Relaxed structures from a DFT study of atomic S on the Co/Si-terminated CoSi(100) surface; 1.3 S atoms/nm²

They can include metastable forms, forms that only their symmetry keeps from distorting, and reference structures, such as a clean host or a free molecule. Many lattices were held, and may come from another functional. Learned potentials proposed many of the starting structures, and made any amorphous part.

A slab (40 Co, 1 S and 40 Si atoms), relaxed in rev-vdW-DF2 with the first 24 atoms held:
81
Lattice="8.833 0 0 0 8.833 0 0 0 23.3" pbc="T T F"
Co 3.776 1.568 5.5
Co 8.193 1.568 5.5
Co 3.776 5.985 5.5
Co 8.193 5.985 5.5
Si 2.903 3.722 5.555
Si 7.319 3.722 5.555
Si 2.903 8.139 5.555
Si 7.319 8.139 5.555
Si 1.514 1.514 6.374
Si 5.93 1.514 6.374
Co 0.64 3.776 6.428
Co 5.056 3.776 6.428
Si 1.514 5.93 6.374
Si 5.93 5.93 6.374
Co 0.64 8.193 6.428
Co 5.056 8.193 6.428
Co 2.848 2.848 7.708
Co 7.265 2.848 7.708
Co 2.848 7.265 7.708
Co 7.265 7.265 7.708
Si 3.722 0.695 7.763
Si 8.139 0.695 7.763
Si 3.722 5.111 7.763
Si 8.139 5.111 7.763
Co 1.576 0.632 8.634
Co 5.992 0.632 8.632
Si 0.689 2.891 8.565
Si 5.103 2.891 8.566
Co 1.577 5.048 8.632
Co 5.991 5.047 8.631
Si 0.688 7.311 8.565
Si 5.104 7.309 8.565
Co 3.777 1.554 9.926
Co 8.198 1.553 9.923
Co 3.775 5.973 9.92
Co 8.193 5.972 9.917
Si 2.901 3.705 9.976
Si 7.32 3.708 9.969
Si 2.905 8.13 9.976
Si 7.32 8.126 9.973
Si 1.517 1.503 10.795
Si 5.929 1.502 10.785
Co 0.644 3.758 10.826
Co 5.055 3.756 10.833
Si 1.512 5.928 10.779
Si 5.93 5.919 10.782
Co 0.642 8.18 10.834
Co 5.059 8.179 10.828
Co 2.85 2.831 12.142
Co 7.259 2.833 12.112
Co 2.844 7.265 12.127
Co 7.258 7.253 12.125
Si 3.736 0.675 12.222
Si 8.144 0.672 12.197
Si 3.721 5.088 12.177
Si 8.138 5.089 12.182
Co 1.583 0.664 13.04
Co 5.986 0.652 13.024
Si 0.69 2.904 12.995
Si 5.113 2.89 13.01
Co 5.988 5.042 13.017
Co 1.564 5.075 12.988
Si 0.698 7.316 13.004
Si 5.11 7.297 12.982
Co 8.167 1.567 14.323
Co 3.721 5.971 14.29
Co 8.157 5.969 14.31
Co 3.768 1.591 14.409
Si 7.307 3.74 14.525
Si 2.859 3.775 14.495
Si 2.89 8.128 14.527
Si 7.331 8.109 14.525
Co 0.678 3.79 15.115
Co 5.056 3.839 15.138
Co 5.105 8.149 15.068
Co 0.694 8.202 15.123
Si 6.077 1.442 15.186
Si 1.476 1.603 15.194
Si 1.477 5.995 15.172
Si 5.893 5.987 15.171
S 4.63 2.241 16.555

A slab (40 Co, 1 S and 40 Si atoms), relaxed in rev-vdW-DF2 with the first 24 atoms held:
81
Lattice="8.833 0 0 0 8.833 0 0 0 23.3" pbc="T T F"
Co 3.776 1.568 5.5
Co 8.193 1.568 5.5
Co 3.776 5.985 5.5
Co 8.193 5.985 5.5
Si 2.903 3.722 5.555
Si 7.319 3.722 5.555
Si 2.903 8.139 5.555
Si 7.319 8.139 5.555
Si 1.514 1.514 6.374
Si 5.93 1.514 6.374
Co 0.64 3.776 6.428
Co 5.056 3.776 6.428
Si 1.514 5.93 6.374
Si 5.93 5.93 6.374
Co 0.64 8.193 6.428
Co 5.056 8.193 6.428
Co 2.848 2.848 7.708
Co 7.265 2.848 7.708
Co 2.848 7.265 7.708
Co 7.265 7.265 7.708
Si 3.722 0.695 7.763
Si 8.139 0.695 7.763
Si 3.722 5.111 7.763
Si 8.139 5.111 7.763
Co 1.576 0.633 8.63
Co 5.992 0.63 8.634
Si 0.685 2.891 8.566
Si 5.105 2.891 8.565
Co 1.576 5.047 8.629
Co 5.993 5.048 8.63
Si 0.688 7.31 8.566
Si 5.105 7.311 8.567
Co 3.782 1.551 9.924
Co 8.191 1.552 9.927
Co 3.78 5.972 9.917
Co 8.192 5.97 9.919
Si 2.902 3.706 9.966
Si 7.318 3.708 9.975
Si 2.908 8.128 9.974
Si 7.321 8.126 9.974
Si 1.513 1.502 10.784
Si 5.934 1.498 10.798
Co 0.639 3.763 10.828
Co 5.058 3.757 10.824
Si 1.512 5.923 10.779
Si 5.93 5.919 10.784
Co 0.642 8.179 10.826
Co 5.065 8.186 10.847
Co 2.841 2.839 12.112
Co 7.243 2.836 12.128
Co 2.841 7.253 12.115
Co 7.249 7.256 12.118
Si 3.735 0.674 12.203
Si 8.133 0.669 12.202
Si 3.721 5.088 12.177
Si 8.14 5.095 12.196
Co 1.584 0.652 13.01
Si 0.696 2.901 12.988
Si 5.099 2.895 12.991
Co 1.567 5.07 13.006
Co 5.993 5.053 13.005
Si 0.692 7.319 12.991
Si 5.112 7.301 13.018
Co 5.997 0.62 13.1
Co 3.748 1.565 14.316
Co 8.17 1.597 14.293
Co 3.725 5.962 14.288
Co 8.134 6.013 14.324
Si 2.892 3.728 14.517
Si 2.913 8.138 14.491
Si 7.304 3.746 14.557
Si 7.323 8.178 14.613
Co 0.68 3.802 15.1
Co 5.074 3.79 15.111
Co 0.711 8.213 15.105
Si 1.493 1.606 15.155
Si 5.889 1.658 15.249
Si 5.886 5.947 15.166
Si 1.477 6.008 15.158
Co 5.067 8.098 15.239
S 6.361 0.192 16.782

A slab (40 Co, 1 S and 40 Si atoms), relaxed in rev-vdW-DF2 with the first 24 atoms held:
81
Lattice="8.833 0 0 0 8.833 0 0 0 23.3" pbc="T T F"
Co 3.776 1.568 5.5
Co 8.193 1.568 5.5
Co 3.776 5.985 5.5
Co 8.193 5.985 5.5
Si 2.903 3.722 5.555
Si 7.319 3.722 5.555
Si 2.903 8.139 5.555
Si 7.319 8.139 5.555
Si 1.514 1.514 6.374
Si 5.93 1.514 6.374
Co 0.64 3.776 6.428
Co 5.056 3.776 6.428
Si 1.514 5.93 6.374
Si 5.93 5.93 6.374
Co 0.64 8.193 6.428
Co 5.056 8.193 6.428
Co 2.848 2.848 7.708
Co 7.265 2.848 7.708
Co 2.848 7.265 7.708
Co 7.265 7.265 7.708
Si 3.722 0.695 7.763
Si 8.139 0.695 7.763
Si 3.722 5.111 7.763
Si 8.139 5.111 7.763
Co 1.577 0.632 8.634
Co 5.992 0.633 8.634
Si 0.689 2.891 8.565
Si 5.104 2.892 8.566
Co 1.576 5.047 8.631
Co 5.992 5.047 8.632
Si 0.689 7.31 8.564
Si 5.104 7.31 8.565
Co 3.779 1.556 9.926
Co 8.195 1.555 9.923
Co 3.776 5.969 9.918
Co 8.194 5.971 9.917
Si 2.903 3.707 9.974
Si 7.319 3.708 9.971
Si 2.906 8.128 9.974
Si 7.32 8.126 9.971
Si 1.517 1.5 10.794
Si 5.933 1.504 10.79
Co 0.641 3.756 10.828
Co 5.059 3.759 10.836
Si 1.513 5.921 10.779
Si 5.926 5.925 10.782
Co 0.642 8.179 10.83
Co 5.058 8.182 10.832
Co 2.841 2.84 12.133
Co 7.259 2.841 12.126
Co 2.842 7.25 12.114
Co 7.256 7.253 12.119
Si 3.734 0.679 12.209
Si 8.143 0.669 12.19
Si 3.717 5.089 12.186
Si 8.136 5.09 12.185
Co 1.597 0.624 13.04
Co 5.992 0.651 13.022
Si 0.695 2.897 12.991
Si 5.116 2.91 13.003
Co 1.556 5.066 12.999
Co 5.99 5.079 13.009
Si 0.672 7.303 12.987
Si 5.11 7.328 13.006
Co 3.734 1.623 14.334
Co 8.16 1.568 14.296
Co 3.742 5.974 14.303
Co 8.12 5.978 14.317
Si 7.319 3.747 14.529
Si 2.891 3.77 14.547
Si 2.831 8.054 14.516
Si 7.285 8.153 14.529
Co 0.682 3.776 15.113
Co 5.111 3.811 15.115
Co 0.634 8.186 15.093
Si 1.471 1.596 15.163
Si 5.96 1.637 15.162
Si 1.457 5.976 15.163
Si 5.883 6.024 15.17
Co 5.075 8.258 15.155
S 3.45 0.459 16.346

A slab (40 Co, 1 S and 40 Si atoms), relaxed in rev-vdW-DF2 with the first 24 atoms held:
81
Lattice="8.833 0 0 0 8.833 0 0 0 23.3" pbc="T T F"
Co 3.776 1.568 5.5
Co 8.193 1.568 5.5
Co 3.776 5.985 5.5
Co 8.193 5.985 5.5
Si 2.903 3.722 5.555
Si 7.319 3.722 5.555
Si 2.903 8.139 5.555
Si 7.319 8.139 5.555
Si 1.514 1.514 6.374
Si 5.93 1.514 6.374
Co 0.64 3.776 6.428
Co 5.056 3.776 6.428
Si 1.514 5.93 6.374
Si 5.93 5.93 6.374
Co 0.64 8.193 6.428
Co 5.056 8.193 6.428
Co 2.848 2.848 7.708
Co 7.265 2.848 7.708
Co 2.848 7.265 7.708
Co 7.265 7.265 7.708
Si 3.722 0.695 7.763
Si 8.139 0.695 7.763
Si 3.722 5.111 7.763
Si 8.139 5.111 7.763
Co 1.575 0.631 8.629
Co 5.991 0.634 8.637
Si 0.686 2.891 8.566
Si 5.104 2.891 8.567
Co 1.577 5.047 8.63
Co 5.992 5.047 8.635
Si 0.691 7.311 8.562
Si 5.104 7.311 8.566
Co 3.782 1.549 9.922
Co 8.188 1.554 9.928
Co 3.775 5.97 9.923
Co 8.194 5.983 9.908
Si 2.907 3.706 9.967
Si 7.315 3.707 9.979
Si 2.902 8.124 9.975
Si 7.315 8.132 9.971
Si 1.516 1.495 10.778
Si 5.935 1.51 10.803
Co 0.647 3.752 10.827
Co 5.055 3.755 10.833
Si 1.523 5.917 10.781
Si 5.92 5.923 10.786
Co 0.639 8.175 10.833
Co 5.053 8.179 10.839
Co 2.851 2.824 12.108
Si 8.169 5.147 12.117
Co 2.836 7.244 12.129
Co 7.254 7.268 12.114
Si 3.72 0.659 12.208
Si 8.13 0.675 12.194
Co 7.268 2.869 12.156
Si 3.718 5.078 12.207
Co 1.57 0.637 13.017
Co 5.98 0.641 13.03
Si 0.742 2.86 12.983
Si 5.066 2.86 12.993
Co 1.564 5.028 13.03
Co 5.995 5.065 13.003
Si 0.693 7.299 13.003
Si 5.098 7.286 13
Co 3.715 1.568 14.34
Co 8.146 1.576 14.329
Co 3.699 5.95 14.341
Co 8.126 5.972 14.304
S 7.322 3.838 14.384
Si 2.857 8.122 14.548
Si 7.269 8.129 14.539
Si 2.894 3.728 14.628
Co 0.575 3.733 15.142
Co 5.213 3.747 15.129
Co 5.038 8.149 15.115
Co 0.642 8.187 15.108
Si 1.485 1.554 15.184
Si 1.449 5.969 15.196
Si 5.849 6.039 15.216
Si 5.83 1.428 15.278
Si 7.526 2.767 16.435

A slab (40 Co, 1 S and 40 Si atoms), relaxed in rev-vdW-DF2 with the first 24 atoms held:
81
Lattice="8.833 0 0 0 8.833 0 0 0 23.3" pbc="T T F"
Co 3.776 1.568 5.5
Co 8.193 1.568 5.5
Co 3.776 5.985 5.5
Co 8.193 5.985 5.5
Si 2.903 3.722 5.555
Si 7.319 3.722 5.555
Si 2.903 8.139 5.555
Si 7.319 8.139 5.555
Si 1.514 1.514 6.374
Si 5.93 1.514 6.374
Co 0.64 3.776 6.428
Co 5.056 3.776 6.428
Si 1.514 5.93 6.374
Si 5.93 5.93 6.374
Co 0.64 8.193 6.428
Co 5.056 8.193 6.428
Co 2.848 2.848 7.708
Co 7.265 2.848 7.708
Co 2.848 7.265 7.708
Co 7.265 7.265 7.708
Si 3.722 0.695 7.763
Si 8.139 0.695 7.763
Si 3.722 5.111 7.763
Si 8.139 5.111 7.763
Si 5.096 2.89 8.544
Co 1.563 0.617 8.642
Co 6.01 0.628 8.645
Si 0.702 2.903 8.569
Co 1.583 5.054 8.624
Co 5.972 5.069 8.609
Si 0.686 7.306 8.584
Si 5.115 7.319 8.573
Co 3.729 1.54 9.901
Co 8.204 1.625 9.913
Si 7.293 3.744 9.93
Co 8.216 5.946 9.941
Co 3.795 5.96 9.92
Si 2.894 3.7 9.976
Si 2.907 8.11 9.987
Si 7.369 8.149 10.042
Si 5.817 1.549 10.742
Si 1.501 1.444 10.839
Co 5.066 3.736 10.81
Si 1.555 5.893 10.793
Si 5.942 5.916 10.792
Co 5.094 8.189 10.834
Co 0.669 3.758 10.86
Co 0.678 8.127 10.907
S 7.625 1.877 12.038
Co 2.864 2.787 12.115
Co 2.918 7.231 12.13
Co 7.333 7.187 12.148
Si 3.79 0.651 12.22
Si 3.775 5.078 12.197
Si 8.174 5.061 12.247
Si 5.176 2.935 13.007
Co 5.968 5.126 12.984
Si 0.847 7.07 13.037
Si 5.187 7.32 13.043
Si 8.314 0.132 13.137
Co 1.699 0.606 13.116
Co 6.026 0.66 13.099
Co 1.668 4.953 13.058
Si 0.892 2.796 13.236
Co 7.52 3.334 13.595
Co 3.821 1.564 14.349
Co 3.782 5.95 14.338
Co 8.17 5.821 14.433
Si 2.948 8.088 14.574
Si 2.986 3.726 14.708
Co 8.195 1.392 15.019
Co 5.222 3.762 15.121
Co 0.706 8.08 15.084
Co 0.73 3.748 15.248
Si 5.934 5.953 15.181
Co 5.124 8.151 15.194
Si 1.657 1.504 15.341
Si 5.91 1.555 15.309
Si 1.569 5.919 15.251
Si 7.334 8.041 15.406
Si 7.383 3.721 15.824

A slab (40 Co, 1 S and 40 Si atoms), relaxed in rev-vdW-DF2 with the first 24 atoms held:
81
Lattice="8.833 0 0 0 8.833 0 0 0 23.3" pbc="T T F"
Co 3.776 1.568 5.5
Co 8.193 1.568 5.5
Co 3.776 5.985 5.5
Co 8.193 5.985 5.5
Si 2.903 3.722 5.555
Si 7.319 3.722 5.555
Si 2.903 8.139 5.555
Si 7.319 8.139 5.555
Si 1.514 1.514 6.374
Si 5.93 1.514 6.374
Co 0.64 3.776 6.428
Co 5.056 3.776 6.428
Si 1.514 5.93 6.374
Si 5.93 5.93 6.374
Co 0.64 8.193 6.428
Co 5.056 8.193 6.428
Co 2.848 2.848 7.708
Co 7.265 2.848 7.708
Co 2.848 7.265 7.708
Co 7.265 7.265 7.708
Si 3.722 0.695 7.763
Si 8.139 0.695 7.763
Si 3.722 5.111 7.763
Si 8.139 5.111 7.763
Si 0.711 2.896 8.541
Co 1.582 0.605 8.639
Si 5.095 2.887 8.553
Co 5.956 5.094 8.6
Si 0.684 7.299 8.582
Si 5.108 7.326 8.582
Co 6.012 0.633 8.673
Co 1.576 5.044 8.656
Co 3.776 1.538 9.92
Co 8.24 1.601 9.857
Si 7.247 3.752 9.87
Co 3.787 5.957 9.938
Si 2.902 3.694 9.987
Co 8.2 5.954 9.963
Si 2.923 8.103 9.991
Si 7.358 8.144 10.035
Si 1.583 1.431 10.811
Si 5.889 1.548 10.845
Co 0.607 3.735 10.839
Co 5.068 3.741 10.815
Si 1.537 5.898 10.826
Si 5.941 5.918 10.817
Co 5.088 8.183 10.848
Co 0.666 8.165 10.903
S 7.991 2.456 11.892
Co 2.85 2.787 12.135
Co 2.888 7.234 12.15
Si 3.781 0.652 12.248
Si 3.749 5.063 12.222
Co 7.319 7.251 12.195
Si 8.166 5.118 12.284
Si 8.31 0.394 12.636
Si 5.211 2.912 13.001
Co 5.96 5.134 12.997
Si 5.146 7.323 13.037
Co 6.039 0.642 13.065
Co 1.615 4.953 13.076
Si 0.815 7.159 13.117
Co 1.684 0.565 13.162
Si 0.936 2.755 13.375
Co 7.419 3.338 13.793
Co 3.797 5.941 14.35
Co 3.833 1.564 14.371
Co 8.196 5.817 14.436
Si 2.996 8.095 14.623
Co 8.288 1.28 14.742
Si 2.996 3.727 14.77
Si 7.397 7.991 14.809
Co 5.242 3.78 15.137
Si 6.018 1.621 15.205
Si 5.933 5.983 15.208
Co 0.812 8.011 15.238
Co 5.183 8.198 15.177
Co 0.73 3.744 15.326
Si 1.611 5.883 15.299
Si 1.653 1.422 15.438
Si 7.39 4 15.958

A slab (40 Co, 1 S and 40 Si atoms), relaxed in rev-vdW-DF2 with the first 24 atoms held:
81
Lattice="8.833 0 0 0 8.833 0 0 0 23.3" pbc="T T F"
Co 3.776 1.568 5.5
Co 8.193 1.568 5.5
Co 3.776 5.985 5.5
Co 8.193 5.985 5.5
Si 2.903 3.722 5.555
Si 7.319 3.722 5.555
Si 2.903 8.139 5.555
Si 7.319 8.139 5.555
Si 1.514 1.514 6.374
Si 5.93 1.514 6.374
Co 0.64 3.776 6.428
Co 5.056 3.776 6.428
Si 1.514 5.93 6.374
Si 5.93 5.93 6.374
Co 0.64 8.193 6.428
Co 5.056 8.193 6.428
Co 2.848 2.848 7.708
Co 7.265 2.848 7.708
Co 2.848 7.265 7.708
Co 7.265 7.265 7.708
Si 3.722 0.695 7.763
Si 8.139 0.695 7.763
Si 3.722 5.111 7.763
Si 8.139 5.111 7.763
Co 1.574 0.634 8.638
Co 5.996 0.634 8.637
Si 0.69 2.897 8.572
Si 5.099 2.892 8.56
Co 1.573 5.048 8.631
Co 5.989 5.053 8.627
Si 0.683 7.302 8.569
Si 5.102 7.314 8.557
Co 3.784 1.559 9.923
Co 8.2 1.551 9.929
Si 7.302 3.677 9.928
Co 3.768 5.972 9.913
Si 2.899 3.711 9.979
Co 8.191 5.949 9.954
Si 2.913 8.135 9.97
Si 7.327 8.121 9.966
Si 1.52 1.519 10.786
Si 5.94 1.513 10.793
Co 5.068 3.767 10.835
Si 1.564 5.937 10.772
Si 5.881 5.94 10.76
Co 0.655 8.17 10.831
Co 5.065 8.18 10.828
Co 0.615 3.792 10.87
Co 2.865 2.842 12.121
Co 7.281 2.859 12.138
Co 7.261 7.23 12.102
Co 2.883 7.255 12.128
Si 3.747 0.676 12.199
Si 8.152 0.674 12.182
Si 3.738 5.084 12.215
S 8.093 5.096 12.201
Co 1.606 0.662 13.013
Co 6.002 0.652 13.003
Si 0.732 2.852 13.018
Si 5.11 2.891 13.009
Co 1.59 5.053 13.04
Co 6.045 5.057 13.03
Si 5.133 7.309 13.018
Si 0.779 7.384 13.009
Co 8.219 6.038 14.159
Co 8.179 1.517 14.313
Co 3.726 1.558 14.333
Co 3.778 5.971 14.333
Si 7.316 8.148 14.537
Si 7.254 3.582 14.599
Si 2.885 3.733 14.573
Si 2.921 8.146 14.568
Co 5.091 3.748 15.126
Co 0.613 3.822 15.12
Co 0.698 8.186 15.142
Co 5.133 8.173 15.128
Si 5.877 1.531 15.191
Si 1.492 1.57 15.198
Si 1.533 6.012 15.204
Si 5.942 5.967 15.291
Si 8.114 5.238 16.389

A slab (40 Co, 1 S and 40 Si atoms), relaxed in rev-vdW-DF2 with the first 24 atoms held:
81
Lattice="8.833 0 0 0 8.833 0 0 0 23.3" pbc="T T F"
Co 3.776 1.568 5.5
Co 8.193 1.568 5.5
Co 3.776 5.985 5.5
Co 8.193 5.985 5.5
Si 2.903 3.722 5.555
Si 7.319 3.722 5.555
Si 2.903 8.139 5.555
Si 7.319 8.139 5.555
Si 1.514 1.514 6.374
Si 5.93 1.514 6.374
Co 0.64 3.776 6.428
Co 5.056 3.776 6.428
Si 1.514 5.93 6.374
Si 5.93 5.93 6.374
Co 0.64 8.193 6.428
Co 5.056 8.193 6.428
Co 2.848 2.848 7.708
Co 7.265 2.848 7.708
Co 2.848 7.265 7.708
Co 7.265 7.265 7.708
Si 3.722 0.695 7.763
Si 8.139 0.695 7.763
Si 3.722 5.111 7.763
Si 8.139 5.111 7.763
Co 1.571 0.633 8.638
Co 5.993 0.635 8.634
Si 0.687 2.887 8.561
Si 5.103 2.887 8.562
Co 5.988 5.035 8.624
Co 1.569 5.053 8.634
Si 0.683 7.311 8.563
Si 5.094 7.319 8.55
Co 8.193 1.548 9.938
Co 3.788 1.555 9.933
Co 3.773 5.958 9.926
Co 8.193 5.974 9.938
Si 2.897 3.695 9.958
Si 7.346 3.714 9.953
Si 2.9 8.124 9.957
Si 7.341 8.148 9.987
Si 5.954 6.013 10.675
Si 1.5 1.508 10.796
Si 5.95 1.494 10.778
Co 0.654 3.754 10.829
Si 1.513 5.934 10.777
Co 5.066 8.18 10.831
Co 5.07 3.823 10.908
Co 0.646 8.181 10.854
Co 2.824 2.83 12.129
Co 7.256 2.876 12.106
Si 3.584 5.096 12.126
Co 2.831 7.275 12.127
Si 3.652 0.629 12.192
Si 8.151 0.667 12.246
Si 8.277 5.143 12.223
Co 7.24 7.212 12.165
Co 6.009 0.638 13.009
Si 4.93 2.575 12.97
Si 0.64 2.915 13.049
S 5.998 4.463 12.991
Si 0.741 7.37 13.046
Si 5.039 7.419 13.023
Co 1.551 0.693 13.065
Co 1.595 5.037 13.051
Co 3.653 6.001 14.268
Co 8.42 5.977 14.322
Co 3.707 1.504 14.45
Co 8.108 1.593 14.386
Co 6.149 6.038 14.373
Si 2.896 3.706 14.577
Si 7.321 8.088 14.629
Si 2.874 8.167 14.616
Co 5.12 3.919 15.041
Si 5.896 1.536 15.215
Si 1.447 1.607 15.25
Co 0.716 3.795 15.156
Si 7.362 3.758 15.202
Co 5.077 8.121 15.204
Co 0.698 8.253 15.17
Si 1.577 6.02 15.295
Si 4.878 5.989 16.206

A slab (40 Co, 1 S and 40 Si atoms), relaxed in rev-vdW-DF2 with the first 24 atoms held:
81
Lattice="8.833 0 0 0 8.833 0 0 0 23.3" pbc="T T F"
Co 3.776 1.568 5.5
Co 8.193 1.568 5.5
Co 3.776 5.985 5.5
Co 8.193 5.985 5.5
Si 2.903 3.722 5.555
Si 7.319 3.722 5.555
Si 2.903 8.139 5.555
Si 7.319 8.139 5.555
Si 1.514 1.514 6.374
Si 5.93 1.514 6.374
Co 0.64 3.776 6.428
Co 5.056 3.776 6.428
Si 1.514 5.93 6.374
Si 5.93 5.93 6.374
Co 0.64 8.193 6.428
Co 5.056 8.193 6.428
Co 2.848 2.848 7.708
Co 7.265 2.848 7.708
Co 2.848 7.265 7.708
Co 7.265 7.265 7.708
Si 3.722 0.695 7.763
Si 8.139 0.695 7.763
Si 3.722 5.111 7.763
Si 8.139 5.111 7.763
Co 1.578 0.634 8.635
Co 5.991 0.635 8.63
Si 0.69 2.891 8.567
Si 5.102 2.892 8.566
Co 1.579 5.046 8.636
Co 5.991 5.047 8.629
Si 0.694 7.312 8.565
Si 5.102 7.312 8.568
Co 3.776 1.552 9.922
Co 8.2 1.551 9.928
Co 3.77 5.975 9.922
Co 8.21 5.966 9.904
Si 2.903 3.711 9.978
Si 7.32 3.705 9.966
Si 2.902 8.124 9.99
Si 7.327 8.13 9.956
Si 1.516 1.499 10.803
Si 5.923 1.499 10.79
Co 0.648 3.756 10.835
Co 5.051 3.769 10.826
Si 1.518 5.924 10.805
Si 5.92 5.92 10.775
Co 0.652 8.182 10.827
Co 5.052 8.171 10.838
Co 2.844 2.847 12.122
Co 7.266 2.833 12.11
Si 8.141 5.088 12.148
Co 7.258 7.243 12.052
Si 8.109 0.627 12.224
Si 3.722 0.664 12.209
Si 3.734 5.116 12.215
Co 2.828 7.253 12.154
Co 1.589 0.647 13.042
Co 5.95 0.672 12.991
Si 0.695 2.886 12.997
Si 5.084 2.901 12.975
Co 6.002 5.059 13.012
Si 0.65 7.373 13.024
Co 1.588 5.05 13.062
Si 5.206 7.322 13.054
Co 8.171 5.968 14.209
Co 8.141 1.547 14.298
Co 3.733 1.576 14.333
Co 3.766 6.01 14.339
Si 7.292 3.664 14.426
Si 2.911 3.762 14.578
Si 2.928 8.164 14.616
Si 5.898 1.613 15.134
Co 0.639 3.84 15.139
Co 5.12 3.773 15.119
Co 0.633 8.239 15.147
Co 5.229 8.158 15.136
Si 1.512 1.633 15.174
Si 5.96 5.963 15.22
Si 1.469 6.06 15.197
S 7.338 8.802 15.842
Si 8.01 5.098 16.409

A slab (40 Co, 1 S and 40 Si atoms), relaxed in rev-vdW-DF2 with the first 24 atoms held:
81
Lattice="8.833 0 0 0 8.833 0 0 0 23.3" pbc="T T F"
Co 3.776 1.568 5.5
Co 8.193 1.568 5.5
Co 3.776 5.985 5.5
Co 8.193 5.985 5.5
Si 2.903 3.722 5.555
Si 7.319 3.722 5.555
Si 2.903 8.139 5.555
Si 7.319 8.139 5.555
Si 1.514 1.514 6.374
Si 5.93 1.514 6.374
Co 0.64 3.776 6.428
Co 5.056 3.776 6.428
Si 1.514 5.93 6.374
Si 5.93 5.93 6.374
Co 0.64 8.193 6.428
Co 5.056 8.193 6.428
Co 2.848 2.848 7.708
Co 7.265 2.848 7.708
Co 2.848 7.265 7.708
Co 7.265 7.265 7.708
Si 3.722 0.695 7.763
Si 8.139 0.695 7.763
Si 3.722 5.111 7.763
Si 8.139 5.111 7.763
Co 1.574 0.63 8.629
Co 5.995 0.626 8.634
Si 0.685 2.897 8.566
Si 5.11 2.895 8.561
Co 5.994 5.048 8.635
Co 1.573 5.053 8.632
Si 0.686 7.309 8.569
Si 5.107 7.307 8.568
Co 3.794 1.554 9.904
Co 8.186 1.556 9.919
Co 3.788 5.968 9.926
Co 8.194 5.97 9.925
Si 2.909 3.719 9.956
Si 7.319 3.71 9.986
Si 2.906 8.125 9.965
Si 7.319 8.121 9.982
Si 1.501 1.51 10.767
Si 5.94 1.507 10.791
Co 0.632 3.765 10.838
Co 5.065 3.764 10.825
Si 1.509 5.915 10.796
Si 5.932 5.917 10.801
Co 0.635 8.181 10.84
Co 5.062 8.178 10.841
Co 2.835 2.832 12.046
Co 7.251 2.833 12.145
Co 7.269 7.245 12.133
Co 2.842 7.259 12.099
Si 3.73 0.703 12.162
Si 8.129 0.676 12.205
Si 3.704 5.04 12.237
Si 8.146 5.081 12.222
Co 5.984 0.628 13.048
Co 1.552 0.668 12.979
Si 0.753 2.91 13.039
Si 5.086 2.91 12.993
Co 5.999 5.042 13.045
Co 1.568 5.069 13.006
Si 0.698 7.3 13.02
Si 5.142 7.311 13.005
Co 3.767 1.604 14.302
Co 8.142 1.565 14.331
Co 3.791 6.044 14.272
Si 2.92 8.242 14.298
Co 8.174 5.973 14.351
Si 7.307 3.724 14.616
Si 7.329 8.135 14.608
Co 0.751 3.753 15.139
Co 4.99 3.754 15.086
Si 1.431 1.479 15.186
Si 5.916 1.532 15.21
Si 1.551 5.911 15.164
Si 5.908 5.956 15.197
Co 0.769 8.143 15.18
Co 5.035 8.17 15.187
S 2.883 3.095 15.817
Si 3.178 7.237 16.43
